Relaxed surfaces of F5Ba2Ca2As3Zn3 (R-3m)

Miller indices refer to the conventional cell with roughly a = 4.2 Å, c = 115.2 Å. A slab's termination, or an adsorbate's site, needn't be the most stable one. Unless it was free, the lattice is the bulk crystal's, which may come from another functional.

A (0001) slab (6 As, 4 Ba, 4 Ca, 10 F and 6 Zn atoms), relaxed in r2SCAN:
30
Lattice="4.1956 0 0 -2.0978 3.6335 0 0 0 52.8573" pbc="T T F"
F 0 0 7.99
Ba 2.098 1.211 8.92
F 0 2.422 9.921
F 2.098 1.211 11.627
Ba 0 2.422 12.631
F 0 0 13.674
F 0 2.422 15.254
Ca 0 0 15.989
As 2.098 1.211 17.811
Zn 0 2.422 18.57
Zn 2.098 1.211 20.403
As 0 2.422 21.156
Ca 0 0 22.958
As 2.098 1.211 24.759
Zn 0 2.422 25.513
Zn 2.098 1.211 27.345
As 0 2.422 28.098
Ca 0 0 29.9
As 2.098 1.211 31.701
Zn 0 2.422 32.454
Zn 2.098 1.211 34.287
As 0 2.422 35.046
Ca 0 0 36.868
F 2.098 1.211 37.604
F 0 0 39.184
Ba 2.098 1.211 40.226
F 0 2.422 41.23
F 2.098 1.211 42.936
Ba 0 2.422 43.937
F 0 0 44.868

A (0 1 -1 17) slab (24 As, 16 Ba, 16 Ca, 40 F and 24 Zn atoms), relaxed in r2SCAN:
120
Lattice="4.1956 0 0 2.0978 43.9111 0 0 0 30.473" pbc="T T F"
Zn 4.196 22.511 8.634
As 2.098 21.249 8.661
F 4.196 28.077 8.733
F 2.098 32.029 8.712
Ca 4.196 19.097 8.937
As 2.098 16.951 9.058
As 4.196 24.846 9.225
F 4.196 35.888 9.237
Ca 2.098 27.042 9.29
Ba 4.196 30.63 9.379
Zn 4.196 16.078 9.869
Ba 2.098 34.461 9.86
F 2.098 39.736 9.874
Zn 2.098 23.709 10.053
F 2.098 29.204 10.15
Ba 4.196 38.286 10.439
F 4.196 33.032 10.624
F 4.196 43.603 10.788
Zn 2.098 20.847 11.139
Ba 2.098 42.096 11.144
F 2.098 36.843 11.157
Zn 2.098 4.941 11.592
Zn 4.196 12.783 11.642
F 2.098 26.59 11.553
As 4.196 3.69 11.675
As 2.098 11.545 11.743
F 4.196 40.656 11.81
As 4.196 19.62 11.878
Ca 2.098 17.473 12.021
F 4.196 30.33 12.006
Ca 2.098 1.52 12.101
Ca 4.196 9.408 12.089
As 2.098 7.298 12.174
As 4.196 15.157 12.233
Ca 4.196 25.304 12.275
As 2.098 23.132 12.479
F 2.098 34.124 12.492
F 4.196 0.35 12.688
Ba 2.098 28.907 12.761
Zn 4.196 6.158 13.047
Zn 2.098 14.058 13.071
Zn 4.196 21.89 13.097
F 4.196 37.913 13.06
Ba 4.196 32.698 13.264
F 4.196 27.372 13.375
Ba 2.098 36.471 13.787
F 2.098 41.742 13.81
F 2.098 31.282 14.016
Zn 4.196 3.317 14.19
Zn 2.098 11.198 14.254
Zn 4.196 19.107 14.321
Ba 4.196 40.269 14.423
F 4.196 35.047 14.531
F 4.196 24.811 14.788
As 2.098 2.092 14.932
As 4.196 9.971 14.985
As 2.098 17.861 14.998
Ca 2.098 43.753 15.038
F 2.098 38.816 15.091
Ca 2.098 7.747 15.205
Ca 4.196 15.719 15.268
Ca 2.098 23.625 15.435
F 2.098 28.562 15.382
As 4.196 5.606 15.475
As 2.098 13.496 15.488
As 4.196 21.375 15.541
F 4.196 42.567 15.685
F 4.196 32.331 15.942
Ba 4.196 27.108 16.05
Zn 2.098 4.36 16.152
Zn 4.196 12.268 16.219
Zn 2.098 20.15 16.283
F 2.098 36.095 16.457
F 2.098 25.636 16.662
Ba 2.098 30.907 16.686
F 4.196 40.006 17.098
Ba 4.196 34.68 17.209
Zn 2.098 1.576 17.376
Zn 4.196 9.409 17.402
Zn 2.098 17.308 17.426
F 4.196 29.464 17.413
Ba 2.098 38.471 17.712
F 2.098 23.116 17.785
As 4.196 0.335 17.993
F 2.098 33.254 17.981
As 2.098 8.31 18.24
Ca 4.196 42.074 18.198
As 4.196 16.168 18.299
Ca 2.098 14.059 18.383
Ca 4.196 21.947 18.371
Ca 4.196 5.994 18.452
F 4.196 37.048 18.467
As 2.098 3.846 18.595
As 4.196 11.922 18.73
F 4.196 26.722 18.663
Zn 2.098 10.683 18.831
As 2.098 19.777 18.798
Zn 4.196 18.525 18.881
F 2.098 40.788 18.92
Zn 4.196 2.62 19.334
Ba 2.098 25.281 19.329
F 2.098 30.535 19.316
F 4.196 23.775 19.685
F 4.196 34.346 19.849
Ba 4.196 29.091 20.034
F 2.098 38.174 20.323
Zn 2.098 43.669 20.42
Zn 2.098 7.389 20.604
F 2.098 27.642 20.599
Ba 2.098 32.917 20.613
Ba 4.196 36.748 21.094
F 4.196 31.49 21.236
Ca 2.098 40.335 21.183
As 4.196 42.532 21.248
As 4.196 6.516 21.415
Ca 2.098 4.369 21.536
F 4.196 39.301 21.74
Zn 2.098 0.955 21.839
As 4.196 2.217 21.811
F 2.098 35.349 21.761
